Relaxed surfaces of Li3Ga5N6 (Cm)

Miller indices refer to the conventional cell with roughly a = 11.2 Å, b = 6.5 Å, c = 8.8 Å, beta = 115.2°. A slab's termination, or an adsorbate's site, needn't be the most stable one. Unless it was free, the lattice is the bulk crystal's, which may come from another functional.

A (001) slab (20 Ga, 12 Li and 24 N atoms), relaxed in r2SCAN with the first 22 atoms held:
56
Lattice="6.4856 0 0 -3.226 5.6264 0 0 0 28.7431" pbc="T T F"
Ga 1.669 0.88 11.277
Ga 3.326 3.741 11.277
N 4.927 0.903 13.141
N 1.634 0.91 13.244
N 3.282 3.756 13.244
Li 3.282 1.856 13.29
N 0.064 3.721 13.251
Ga 0.024 1.807 13.679
Ga -1.598 4.683 13.675
Ga 1.704 4.707 13.679
Li 4.717 1.025 15.064
Li 1.83 1.162 15.189
Li 3.162 3.461 15.189
Li 0.166 3.661 15.293
N -0.02 1.805 15.82
N 1.684 4.746 15.82
N -1.542 4.651 15.923
N 3.344 1.82 16.125
Ga -3.206 5.615 16.642
Ga 3.342 0.003 16.76
Ga 4.92 2.726 16.76
Li 1.705 2.77 16.907
Li 1.687 2.78 6.959
Li -3.025 5.51 7.144
Li -1.562 2.945 7.152
Li -0.073 5.516 7.152
N 1.68 0.974 7.919
N 0.121 3.687 7.925
N 3.251 3.685 7.919
N 4.918 0.908 8.028
Ga 0.1 1.863 8.683
Ga 3.256 1.871 8.703
Ga 1.693 4.613 8.683
Li -1.564 4.663 8.859
N 0.069 1.851 10.659
N 3.279 1.858 10.688
N 1.688 4.646 10.659
N -1.557 4.66 10.823
Ga 4.917 0.909 11.182
Ga 0.045 3.732 11.177
N -3.159 5.588 18.621
N -1.524 2.778 18.716
N 0.092 5.567 18.716
N 1.696 2.775 18.98
Ga 3.325 1.831 19.178
Ga 0.068 1.789 19.315
Ga -1.563 4.663 19.293
Ga 1.742 4.678 19.315
N 0.059 1.825 21.314
N 3.344 1.82 21.326
Ga 1.668 2.791 21.339
N -1.521 4.639 21.277
N 1.706 4.668 21.314
Ga -1.504 2.786 21.567
Ga 0.095 5.546 21.567
Li -3.15 5.582 21.793

A (40-1) slab (40 Ga, 24 Li and 48 N atoms), relaxed in r2SCAN with the first 51 atoms held:
112
Lattice="6.5024 0 0 -3.2512 16.1849 0 0 0 24.327" pbc="T T F"
Li 1.923 2.111 10.038
Li 4.58 2.111 10.038
Li 3.251 10.32 10.138
N 1.607 0.175 10.228
N 4.896 0.175 10.228
N 0 8.17 10.287
N 3.251 8.278 10.266
Ga 3.251 6.248 10.475
Ga 0 6.258 10.493
Ga -1.653 14.412 10.509
Ga 1.653 14.412 10.509
N -1.552 10.935 10.839
N 1.552 10.935 10.839
N 0 2.953 10.888
N 3.251 3.158 10.898
Ga 0 0.714 11.094
Ga -1.575 8.814 11.133
Ga 1.575 8.814 11.133
Li 3.251 0.334 11.168
N 1.621 5.806 11.511
N 4.881 5.806 11.511
N 0 13.83 11.484
N 3.251 14.033 11.478
Ga 1.678 3.897 11.726
Ga 4.825 3.897 11.726
Ga 0 11.865 11.678
Li 3.251 12.136 11.71
Li 3.251 2.294 12.601
Li -1.923 10.54 12.823
Li 1.923 10.54 12.823
Li 0 2.564 12.924
N -1.607 8.604 13.014
N 1.607 8.604 13.014
N 3.251 0.414 13.073
N 0 0.523 13.051
Ga 1.598 6.657 13.295
Ga 4.904 6.657 13.295
Ga 0 14.687 13.278
Ga 3.251 14.677 13.261
N 1.699 3.179 13.625
N 4.803 3.179 13.625
N 0 11.382 13.674
N 3.251 11.587 13.684
Ga 1.676 1.059 13.918
Ga 4.826 1.059 13.918
Ga 0 9.143 13.88
Li 3.251 8.763 13.953
N 3.251 6.074 14.27
N 0 6.277 14.264
N -1.621 14.235 14.296
N 1.621 14.235 14.296
Li 0 1.821 6.792
Li -1.382 9.816 6.87
Li 1.382 9.816 6.87
Li 3.251 2.098 7.059
N 1.65 8.007 7.423
N 4.852 8.007 7.423
N 3.251 15.995 7.415
N 0 16.04 7.537
Ga 1.637 6.279 7.98
Ga 4.866 6.279 7.98
N 0 10.795 8.014
Ga 0 14.282 8.014
Ga 3.251 14.272 7.985
N 1.563 2.473 8.059
N 4.939 2.473 8.059
Ga 3.251 8.634 8.208
N 3.251 10.679 8.168
Ga 1.591 0.545 8.275
Ga 4.911 0.545 8.275
Li 0 8.466 8.291
N 0 5.403 8.664
N 3.251 5.56 8.686
N -1.634 13.505 8.704
N 1.634 13.505 8.704
Ga 0 3.373 8.753
Li 3.251 3.636 8.8
Ga -1.603 11.541 8.779
Ga 1.603 11.541 8.779
Li 0 10.094 9.843
Ga 3.251 4.133 14.418
Ga -1.655 12.353 14.401
Ga 1.655 12.353 14.401
Li 0 4.316 14.452
Li 3.251 10.735 15.333
Li 1.543 2.705 15.729
Li 4.96 2.705 15.729
Li 0 11.101 15.706
N 1.543 0.787 15.846
N 4.959 0.787 15.846
N 0 9.004 15.922
Ga 0 6.914 16.076
Ga 3.251 6.882 16.134
N 3.251 8.88 16.058
Ga -1.711 14.995 16.113
Ga 1.711 14.995 16.113
N 3.251 3.762 16.436
N -1.686 11.566 16.449
N 1.686 11.566 16.449
Ga 3.251 0.639 16.585
Ga -1.647 9.609 16.623
Ga 1.647 9.609 16.623
N 0 3.627 16.717
Li 0 1.421 16.906
Ga 1.579 4.662 17.02
Ga 4.923 4.662 17.02
N 1.611 6.497 17.003
N 4.892 6.497 17.003
Ga 3.251 12.526 16.984
N 3.251 14.333 16.992
N 0 14.91 17.018
Li 0 12.964 17.353

A (11-1) slab (40 Ga, 24 Li and 48 N atoms), relaxed in r2SCAN with the first 44 atoms held:
112
Lattice="8.8589 0 0 0.0618 12.9711 0 0 0 24.2649" pbc="T T F"
N 0.47 0.019 10.425
N 0.494 3.238 10.39
N 0.501 6.505 10.425
N 0.525 9.723 10.39
N 3.239 1.626 10.578
N 3.27 8.112 10.578
N 3.308 4.886 10.708
N 3.339 11.371 10.708
N 6.174 0.03 11.034
N 6.14 3.245 10.988
N 6.205 6.515 11.034
N 6.171 9.731 10.988
Li 2.297 0.113 11.34
Li 2.328 6.599 11.34
Li 2.133 3.109 11.477
Li 2.164 9.595 11.477
Li 8.593 3.241 12.132
Ga 6.326 4.874 12.112
Li 8.624 9.726 12.132
Ga 6.357 11.36 12.112
Ga 6.35 1.639 12.169
Ga 6.381 8.124 12.169
Ga 0.082 6.467 12.342
Ga 0.113 12.952 12.342
Li 3.393 1.647 12.828
Ga 3.256 4.862 12.806
Li 3.424 8.132 12.828
Ga 3.287 11.348 12.806
N 8.065 4.888 12.934
N 8.096 11.374 12.934
N 8.146 1.595 12.971
N 8.177 8.08 12.971
N 2.022 6.414 13.245
N 2.053 12.9 13.245
N 2.291 3.29 13.36
N 2.322 9.776 13.36
N 5.126 1.636 13.633
Li 1.158 1.782 13.562
Li 1 4.67 13.634
N 5.015 4.896 13.578
N 5.157 8.122 13.633
Li 1.189 8.267 13.562
Li 1.031 11.155 13.634
N 5.046 11.381 13.578
Li 2.769 6.334 7.323
Li 8.82 7.656 7.266
Ga 8.856 11.454 7.289
Li 2.556 0.378 7.403
Ga 2.547 9.686 7.525
N 1.429 2.041 7.703
Ga 2.865 3.297 7.715
Ga 0.236 3.698 7.745
Li 5.721 11.4 7.73
Li 5.666 4.88 7.815
N 1.736 8.07 7.754
N 1.772 4.828 7.869
N 1.794 11.403 7.863
Ga 5.522 1.582 8.02
Ga 5.62 8.11 7.996
N 4.436 9.699 8.146
N 4.518 0.04 8.167
N 4.634 3.241 8.179
N 4.64 6.547 8.19
N 7.57 4.705 8.422
N 7.398 8.094 8.512
N 7.497 11.352 8.532
Li 3.643 11.507 8.512
N 7.293 1.628 8.567
Li 3.432 7.918 8.638
Ga 7.561 6.371 9.514
Ga 7.506 0.038 9.579
Ga 1.353 1.665 9.64
Ga 7.597 9.709 9.587
Ga 7.488 3.2 9.657
Ga 1.307 8.128 9.666
Ga 1.444 4.885 9.803
Ga 1.384 11.339 9.851
Ga 4.432 0.127 10.122
Ga 4.484 6.426 10.119
Ga 4.361 3.229 10.16
Ga 4.387 9.699 10.228
Ga 5.254 0.003 14.705
Ga 5.267 3.243 14.672
Ga 5.309 6.512 14.661
Ga 5.279 9.757 14.722
Ga 7.812 1.632 14.875
Ga 7.808 4.882 14.883
Ga 7.843 8.112 14.875
Ga 7.837 11.366 14.885
Ga 1.911 6.443 15.226
Ga 1.951 12.921 15.232
Ga 2.006 3.303 15.3
Ga 2.051 9.809 15.314
N 7.001 0.019 15.541
N 7.009 3.268 15.515
N 7.053 9.741 15.491
N 7.019 6.492 15.57
N 0.902 1.645 15.701
N 0.839 4.861 15.711
N 0.936 8.12 15.701
N 0.857 11.348 15.698
N 3.766 12.888 15.946
N 3.754 6.401 15.995
N 3.81 3.293 16.13
N 3.832 9.795 16.101
Ga 3.786 1.566 16.534
Ga 3.821 8.093 16.524
Li 8.687 3.248 16.618
Li 8.714 9.744 16.625
Li 8.686 6.493 16.667
Li 8.712 12.963 16.673
Li 4.368 4.887 16.946
